Relaxed crystal structures

LaMgSn (Pnma), relaxed in r2SCAN:
{"group": "Pnma", "cell": {"a": 7.857, "b": 4.694, "c": 9.242}, "sites": [["La", "4c", 0.0186, 0.25, 0.681], ["Mg", "4c", 0.1521, 0.25, 0.0659], ["Sn", "4c", 0.2746, 0.25, 0.3887]]}

LaSnSi (Cmcm), relaxed in r2SCAN:
{"group": "Cmcm", "cell": {"a": 4.32, "b": 18.781, "c": 3.993}, "sites": [["La", "4c", 0, 0.0972, 0.25], ["Si", "4c", 0, 0.4641, 0.25], ["Sn", "4c", 0, 0.7345, 0.25]]}

LaZrSn (I4/mmm), relaxed in r2SCAN:
{"group": "I4/mmm", "cell": {"a": 4.496, "c": 17.446}, "sites": [["La", "4e", 0, 0, 0.3234], ["Zr", "4c", 0, 0.5, 0], ["Sn", "4e", 0, 0, 0.1216]]}

LaZrGe (I4/mmm), no spin, relaxed in r2SCAN:
{"group": "I4/mmm", "cell": {"a": 4.289, "c": 16.624}, "sites": [["La", "4e", 0, 0, 0.3212], ["Zr", "4c", 0, 0.5, 0], ["Ge", "4e", 0, 0, 0.1187]]}
